Relaxed structures from a DFT study of Al on Mo's site paired with one Mo vacancy in Al5Mo (R-3c)

They can include metastable forms and reference structures, such as a clean host or a free molecule. Learned potentials proposed many of the starting structures, and made any amorphous part.

A periodic cell (Al161Mo30), relaxed in r2SCAN:
191
Lattice="9.8071 5.6621 8.7374 -9.8071 5.6621 8.7374 0 -11.3243 8.7374" pbc="T T T"
Al -1.584 -0.019 2.214
Al 0.777 1.393 2.193
Al -0.007 -2.836 4.303
Mo -2.45 -1.384 4.347
Al 2.472 1.399 4.312
Al -2.396 1.535 4.339
Al 0.01 0.003 4.438
Mo 0.114 2.76 4.363
Al -0.794 -4.279 6.544
Al 1.598 -2.799 6.542
Al -0.855 -1.456 6.538
Al 1.685 0.001 6.549
Al -3.234 0.085 6.519
Al -5.719 1.508 6.511
Al -3.313 2.834 6.487
Al -5.65 4.216 6.547
Al -0.82 1.46 6.565
Al 4.073 1.456 6.557
Al 1.617 2.801 6.559
Al 4.127 4.244 6.551
Mo -0.016 -11.31 8.746
Al 0.054 -8.533 8.671
Mo 2.435 -7.075 8.735
Al -2.454 -4.167 8.666
Al 2.438 -4.25 8.676
Mo -0.002 -2.832 8.709
Al -4.903 0.004 8.661
Al 0.006 -0.003 8.665
Al 4.907 -0.005 8.675
Mo -7.347 1.407 8.743
Mo -2.441 1.418 8.742
Mo 2.452 1.417 8.731
Al -4.879 2.83 8.734
Al -2.451 4.233 8.717
Al -7.349 4.256 8.68
Al 2.463 4.267 8.68
Al 7.368 4.256 8.671
Mo 0.006 5.659 8.749
Al 0.042 -5.638 8.791
Al -2.46 -1.386 8.758
Al 2.456 -1.422 8.789
Al 4.91 2.837 8.795
Al -0.006 2.853 8.795
Mo -4.914 5.658 8.767
Al 3.286 -8.468 10.926
Al 0.83 -7.164 10.888
Al 3.186 -5.672 10.92
Al -1.682 -5.638 10.929
Al -4.057 -4.203 10.856
Al 0.779 -4.207 10.945
Al 3.279 -2.891 10.925
Al -1.591 -2.847 10.897
Al -4.119 -1.446 10.899
Al 0.784 -1.413 10.903
Al 5.669 -1.429 10.921
Al -6.499 0.031 10.914
Al 3.296 0.045 10.912
Al 8.198 0.048 10.925
Al -1.592 0.064 10.901
Al -8.955 1.37 10.919
Al -4.064 1.361 10.91
Al 0.844 1.376 10.915
Al 5.749 1.373 10.909
Al -6.571 2.833 10.904
Al -1.683 2.837 10.922
Al 3.223 2.848 10.911
Al 8.134 2.843 10.918
Al -8.958 4.28 10.919
Al -4.063 4.274 10.926
Al 0.86 4.303 10.923
Al 5.763 4.316 10.901
Al -6.509 5.613 10.93
Al -1.62 5.613 10.925
Al 3.34 5.682 10.936
Al -4.129 7.075 10.929
Al -1.639 -8.392 11.027
Al -4.093 -7.106 11.031
Al -0.005 -5.793 13.034
Al 4.886 -5.668 13.032
Al -7.351 -1.428 13.026
Al 2.466 -1.424 13.047
Al -4.901 2.818 13.04
Al 0.004 2.828 13.041
Al 4.905 2.85 13.02
Al -4.929 -5.69 13.068
Mo -7.322 -4.257 13.102
Mo 2.401 -4.267 13.101
Al -2.466 -4.205 13.119
Al 4.888 -2.844 13.149
Al 7.352 -1.417 13.075
Al -2.455 -1.347 13.051
Mo -4.887 -0.039 13.106
Mo -0.011 -0.032 13.1
Mo 4.9 0.006 13.083
Al 7.353 1.436 13.146
Mo -7.35 4.229 13.112
Mo -2.443 4.235 13.121
Mo 2.454 4.247 13.1
Al -2.445 7.075 13.05
Al 2.421 7.059 13.05
Mo -4.895 8.491 13.116
Mo 0.007 8.496 13.114
Al 2.447 -7.103 13.161
Mo -2.528 -6.873 13.193
Al -4.936 -2.824 13.154
Al 0.038 -2.822 13.187
Al -7.349 1.409 13.151
Al -2.453 1.418 13.162
Al 2.45 1.411 13.154
Al -4.898 5.654 13.17
Al 0.002 5.658 13.169
Al 4.907 5.659 13.166
Al 6.497 2.932 15.249
Al -0.821 -7.077 15.251
Al -8.218 -5.58 15.313
Al -3.329 -5.636 15.33
Al 1.593 -5.644 15.293
Al 6.502 -5.632 15.272
Al -5.716 -4.282 15.312
Al -0.844 -4.307 15.323
Al 4.04 -4.308 15.272
Al 8.936 -4.252 15.299
Al -8.087 -2.835 15.27
Al -3.23 -2.834 15.329
Al 1.717 -2.84 15.308
Al 6.563 -2.846 15.273
Al -5.742 -1.379 15.31
Al -0.855 -1.412 15.298
Al 4.112 -1.387 15.301
Al 8.974 -1.375 15.267
Al 1.614 -0.065 15.28
Al -8.181 -0.046 15.269
Al -3.3 -0.033 15.315
Al 6.504 -0.023 15.261
Al -5.677 1.406 15.284
Al -0.764 1.395 15.287
Al 4.129 1.423 15.262
Al -3.293 2.872 15.298
Al 1.618 2.862 15.283
Al -5.743 4.191 15.289
Al -0.833 4.192 15.296
Al 4.053 4.204 15.286
Al -3.207 5.664 15.292
Al 1.696 5.656 15.301
Al -0.82 7.128 15.294
Al -3.287 8.452 15.292
Al 1.666 8.452 15.286
Al -4.912 -2.833 17.442
Al 0.007 -2.833 17.422
Al -2.444 1.414 17.426
Al 2.456 1.389 17.4
Mo 4.901 2.822 17.438
Al 0.007 5.661 17.419
Mo 4.918 -5.652 17.459
Al -7.339 -4.254 17.544
Al -2.455 -4.266 17.509
Al 2.45 -4.241 17.539
Al 4.845 -2.862 17.468
Mo -2.457 -1.417 17.494
Mo 2.45 -1.418 17.462
Al 7.344 -1.41 17.463
Al -4.916 -0.008 17.55
Al 0 -0.015 17.531
Al 4.858 0.011 17.535
Mo -4.912 2.815 17.471
Mo 0.018 2.813 17.47
Al -2.446 4.243 17.54
Al 2.461 4.243 17.532
Mo -2.441 7.085 17.469
Al 0.02 8.499 17.534
Al 7.349 -4.291 17.563
Al 0.833 -1.463 19.647
Al 3.285 2.77 19.628
Al 0.768 4.242 19.65
Al 0.745 -4.245 19.659
Al 5.675 -4.185 19.697
Al -1.616 -2.799 19.661
Al 3.319 -2.757 19.713
Al -4.064 -1.465 19.668
Al 3.225 -0.066 19.678
Al -1.683 -0.004 19.663
Al 0.849 1.436 19.666
Al -4.061 1.452 19.656
Al -1.601 2.787 19.665
Al 0 0.01 21.791
Mo -2.458 1.411 21.832
Mo 0.01 5.652 21.828
Al -2.445 -1.419 21.904
Al 2.421 -1.396 21.933
Al 0.012 2.823 21.89
Al -0.752 -1.407 24.032

A periodic cell (Al161Mo30), relaxed in r2SCAN:
191
Lattice="9.8071 5.6621 8.7374 -9.8071 5.6621 8.7374 0 -11.3243 8.7374" pbc="T T T"
Al 0.843 -1.371 2.187
Al -1.592 -0.053 2.192
Al 0.002 -2.853 4.305
Mo -2.432 -1.411 4.343
Al -2.453 1.402 4.331
Al 2.454 1.423 4.312
Al 0.01 0.014 4.429
Mo -4.907 2.842 4.391
Mo -0.009 2.839 4.389
Al 1.623 -2.798 6.546
Al -0.795 -1.445 6.524
Al 1.596 -5.679 6.551
Al -0.81 -4.242 6.585
Al -3.224 -0.059 6.554
Al 1.692 0.001 6.552
Al -0.854 1.46 6.56
Al 4.064 1.472 6.554
Al -3.305 2.738 6.581
Al 1.596 2.802 6.559
Al -5.679 4.23 6.574
Mo -2.544 -4.3 8.63
Mo -0.012 -11.294 8.739
Al 0.016 -8.488 8.654
Mo 2.395 -7.055 8.745
Al 2.45 -4.218 8.684
Mo 0.119 -2.755 8.742
Al -4.886 0 8.683
Al 0.03 0.005 8.669
Al 4.914 0.006 8.675
Mo -7.33 1.376 8.74
Mo 2.459 1.433 8.731
Al -7.354 4.246 8.686
Al -2.456 4.224 8.694
Al 2.456 4.254 8.688
Al 7.354 4.252 8.674
Mo 0.003 5.663 8.75
Al -0.014 -5.517 8.803
Al -2.346 -1.484 8.759
Al 2.48 -1.396 8.794
Mo -2.457 1.361 8.756
Al -4.897 2.809 8.815
Al -0.009 2.835 8.8
Al 4.908 2.846 8.8
Mo -4.91 5.649 8.76
Al -4.097 -4.321 10.801
Al -1.637 -2.906 10.835
Al 0.773 -9.895 10.931
Al -1.609 -8.445 10.931
Al 3.271 -8.432 10.917
Al 0.766 -7.105 10.893
Al -1.702 -5.66 10.886
Al 3.182 -5.653 10.925
Al 5.743 -4.193 10.923
Al 3.289 -2.855 10.923
Al 0.784 -1.389 10.918
Al 5.686 -1.418 10.927
Al -6.477 -0.017 10.927
Al -1.572 0.028 10.905
Al 3.305 0.049 10.921
Al -8.942 1.354 10.915
Al -4.046 1.355 10.948
Al 0.856 1.386 10.929
Al 5.752 1.385 10.914
Al -6.583 2.813 10.925
Al -1.676 2.817 10.921
Al 3.234 2.834 10.931
Al 8.127 2.827 10.913
Al -4.059 4.288 10.934
Al 0.85 4.292 10.922
Al 5.743 4.309 10.922
Al -6.514 5.616 10.928
Al -1.613 5.61 10.919
Al 3.303 5.635 10.923
Al 0.767 7.081 10.93
Al 0.826 -4.156 10.954
Al -4.099 -1.457 10.952
Al -4.972 -5.69 13.039
Al 0.033 -5.684 13.047
Al 4.887 -5.651 13.034
Al -2.437 -1.367 13.043
Al 2.478 -1.412 13.047
Al 0.017 2.823 13.048
Al -2.448 7.077 13.042
Al 2.458 7.081 13.042
Mo 4.893 -8.482 13.11
Al -2.478 -7.141 13.145
Mo -7.355 -4.252 13.119
Mo 2.432 -4.251 13.106
Al -2.468 -4.249 13.109
Mo 7.346 -4.239 13.097
Al -4.951 -2.82 13.135
Al -7.354 -1.421 13.059
Al 7.352 -1.39 13.09
Mo -9.792 0.002 13.09
Mo -4.887 -0.015 13.131
Mo -0.01 -0.012 13.102
Mo 4.907 0.006 13.093
Al 7.373 1.413 13.111
Al -4.898 2.825 13.051
Al 4.921 2.821 13.082
Mo -7.352 4.243 13.108
Mo -2.442 4.235 13.112
Mo 2.46 4.251 13.092
Al 2.434 -7.074 13.164
Al 0.056 -2.789 13.173
Al 4.89 -2.817 13.164
Al -7.341 1.398 13.164
Al -2.436 1.407 13.175
Al 2.458 1.407 13.166
Al -4.901 5.666 13.168
Al 0.001 5.659 13.158
Al 4.914 5.675 13.154
Al 4.129 -7.068 15.294
Al -0.807 -7.048 15.288
Al -8.197 -5.603 15.298
Al -3.306 -5.64 15.314
Al 1.617 -5.623 15.305
Al 6.501 -5.621 15.268
Al -5.7 -4.287 15.285
Al -0.84 -4.291 15.312
Al 4.056 -4.286 15.276
Al 8.946 -4.248 15.285
Al -8.096 -2.828 15.277
Al -3.241 -2.82 15.313
Al 1.713 -2.839 15.305
Al 6.573 -2.814 15.268
Al -5.767 -1.358 15.318
Al -0.866 -1.414 15.289
Al 4.098 -1.354 15.339
Al 8.971 -1.354 15.254
Al 1.587 -0.092 15.271
Al -3.306 -0.031 15.316
Al 6.475 -0.003 15.296
Al -5.678 1.419 15.295
Al -0.75 1.401 15.29
Al 4.154 1.376 15.291
Al 6.544 2.848 15.26
Al -3.285 2.87 15.292
Al 1.661 2.852 15.286
Al -5.73 4.207 15.287
Al -0.816 4.187 15.289
Al 4.082 4.189 15.259
Al -3.204 5.655 15.29
Al 1.69 5.661 15.272
Al -0.833 7.127 15.286
Al 4.066 7.109 15.281
Al -3.292 8.451 15.284
Al 1.624 8.451 15.298
Al -4.924 -2.823 17.434
Al 0.01 -2.83 17.432
Al 4.842 -2.796 17.423
Al 2.446 1.33 17.386
Al -2.442 1.416 17.422
Al 0.006 5.657 17.411
Mo 4.915 -5.619 17.471
Al 7.341 -4.292 17.528
Al -7.349 -4.239 17.533
Al -2.457 -4.25 17.504
Al 2.446 -4.24 17.55
Mo -2.466 -1.413 17.49
Mo 2.406 -1.446 17.474
Al 7.278 -1.366 17.452
Al -0.01 -0.024 17.532
Mo -4.893 2.834 17.471
Mo 0.036 2.814 17.471
Al 4.92 2.769 17.454
Al -2.441 4.243 17.535
Al 2.41 4.247 17.529
Mo -2.439 7.084 17.459
Al 0.008 8.492 17.537
Al -4.921 0.006 17.557
Al 3.255 0.026 19.577
Al -4.141 -4.235 19.657
Al 5.681 -4.191 19.665
Al -1.608 -2.792 19.657
Al 3.276 -2.763 19.676
Al -4.066 -1.454 19.667
Al 0.833 -1.44 19.663
Al 5.687 -1.419 19.653
Al -1.69 0.002 19.663
Al 0.838 1.439 19.671
Al 3.293 2.736 19.66
Al -1.607 2.793 19.663
Al 0.752 4.232 19.666
Al -1.61 5.705 19.654
Al -0.008 0.013 21.79
Mo 0.014 -2.819 21.853
Al -2.451 -1.414 21.897
Al 2.453 -1.39 21.906
Al 0.008 2.826 21.897
Al -0.763 -1.399 24.032
